Relaxed crystal structures

Hf5CuSb3 (P63/mcm), relaxed in r2SCAN:
{"group": "P6_3/mcm", "cell": {"a": 8.529, "c": 5.729}, "sites": [["Hf", "4d", "1/3", "2/3", 0], ["Hf", "6g", 0.2626, 0, 0.25], ["Cu", "2b", 0, 0, 0], ["Sb", "6g", 0.6135, 0, 0.25]]}

Hf5NiSb3 (P63/mcm), relaxed in r2SCAN:
{"group": "P6_3/mcm", "cell": {"a": 8.536, "c": 5.692}, "sites": [["Hf", "4d", "1/3", "2/3", 0], ["Hf", "6g", 0.2552, 0, 0.25], ["Ni", "2b", 0, 0, 0], ["Sb", "6g", 0.6107, 0, 0.25]]}

Hf5BeGe3 (P63/mcm), relaxed in r2SCAN:
{"group": "P6_3/mcm", "cell": {"a": 8.082, "c": 5.582}, "sites": [["Hf", "4d", "1/3", "2/3", 0], ["Hf", "6g", 0.2584, 0, 0.25], ["Be", "2b", 0, 0, 0], ["Ge", "6g", 0.6122, 0, 0.25]]}

Hf5Ga4 (P63/mcm), relaxed in r2SCAN:
{"group": "P6_3/mcm", "cell": {"a": 8.251, "c": 5.704}, "sites": [["Hf", "4d", "1/3", "2/3", 0], ["Hf", "6g", 0.275, 0, 0.25], ["Ga", "2b", 0, 0, 0], ["Ga", "6g", 0.6179, 0, 0.25]]}

Hf3Nb2Ga4 (P63/mcm), relaxed in r2SCAN:
{"group": "P6_3/mcm", "cell": {"a": 8.171, "c": 5.496}, "sites": [["Nb", "4d", "1/3", "2/3", 0], ["Hf", "6g", 0.2837, 0, 0.25], ["Ga", "2b", 0, 0, 0], ["Ga", "6g", 0.6181, 0, 0.25]]}

Hf3Ta2Ga4 (P63/mcm), relaxed in r2SCAN:
{"group": "P6_3/mcm", "cell": {"a": 8.141, "c": 5.506}, "sites": [["Ta", "4d", "1/3", "2/3", 0], ["Hf", "6g", 0.2834, 0, 0.25], ["Ga", "2b", 0, 0, 0], ["Ga", "6g", 0.617, 0, 0.25]]}

Hf3Mo2Ga4 (P63/mcm), relaxed in r2SCAN:
{"group": "P6_3/mcm", "cell": {"a": 8.031, "c": 5.435}, "sites": [["Mo", "4d", "1/3", "2/3", 0], ["Hf", "6g", 0.2846, 0, 0.25], ["Ga", "2b", 0, 0, 0], ["Ga", "6g", 0.6158, 0, 0.25]]}

Hf3Nb2Ga3B (P63/mcm), relaxed in r2SCAN:
{"group": "P6_3/mcm", "cell": {"a": 8.012, "c": 5.4}, "sites": [["Nb", "4d", "1/3", "2/3", 0], ["Hf", "6g", 0.2454, 0, 0.25], ["B", "2b", 0, 0, 0], ["Ga", "6g", 0.601, 0, 0.25]]}

Hf3Nb2Ga3Si (P63/mcm), relaxed in r2SCAN:
{"group": "P6_3/mcm", "cell": {"a": 8.166, "c": 5.462}, "sites": [["Nb", "4d", "1/3", "2/3", 0], ["Hf", "6g", 0.2734, 0, 0.25], ["Si", "2b", 0, 0, 0], ["Ga", "6g", 0.6091, 0, 0.25]]}

Hf3Nb2GaSn3 (P63/mcm), relaxed in r2SCAN:
{"group": "P6_3/mcm", "cell": {"a": 8.489, "c": 5.692}, "sites": [["Nb", "4d", "1/3", "2/3", 0], ["Hf", "6g", 0.2683, 0, 0.25], ["Ga", "2b", 0, 0, 0], ["Sn", "6g", 0.6091, 0, 0.25]]}

Hf5Sn4 (P63/mcm), relaxed in r2SCAN:
{"group": "P6_3/mcm", "cell": {"a": 8.732, "c": 5.883}, "sites": [["Hf", "4d", "1/3", "2/3", 0], ["Hf", "6g", 0.2816, 0, 0.25], ["Sn", "2b", 0, 0, 0], ["Sn", "6g", 0.6127, 0, 0.25]]}

Hf5CuSn3 (P63/mcm), relaxed in PBEsol:
{"group": "P6_3/mcm", "cell": {"a": 8.487, "c": 5.746}, "sites": [["Hf", "4d", "1/3", "2/3", 0], ["Hf", "6g", 0.2628, 0, 0.25], ["Cu", "2b", 0, 0, 0], ["Sn", "6g", 0.6131, 0, 0.25]]}
